Relaxed crystal structures

AgScSe2 (P-3m1), relaxed in r2SCAN:
{"group": "P-3m1", "cell": {"a": 3.896, "c": 6.627}, "sites": [["Ag", "1a", 0, 0, 0], ["Sc", "1b", 0, 0, 0.5], ["Se", "2d", "1/3", "2/3", 0.2683]]}

AgScSe2 (P3m1), relaxed in r2SCAN:
{"group": "P3m1", "cell": {"a": 3.952, "c": 7.048}, "sites": [["Sc", "1a", 0, 0, 0], ["Se", "1b", "1/3", "2/3", 0.2], ["Se", "1c", "2/3", "1/3", 0.7783], ["Ag", "1b", "1/3", "2/3", 0.561]]}

ZnSc2Se4 (Fd-3m), relaxed in HSEsol:
{"group": "Fd-3m", "origin": 2, "cell": {"a": 10.91}, "sites": [["Zn", "8a", 0.125, 0.125, 0.125], ["Sc", "16d", 0.5, 0.5, 0.5], ["Se", "32e", 0.2547, 0.2547, 0.2547]]}

CsMgScSe3 (Cmcm), relaxed in r2SCAN:
{"group": "Cmcm", "cell": {"a": 4.103, "b": 16.099, "c": 10.753}, "sites": [["Cs", "4c", 0, 0.2587, 0.25], ["Mg", "4c", 0, 0.5373, 0.25], ["Sc", "4a", 0, 0, 0], ["Se", "4c", 0, 0.9452, 0.25], ["Se", "8f", 0, 0.3885, 0.545]]}
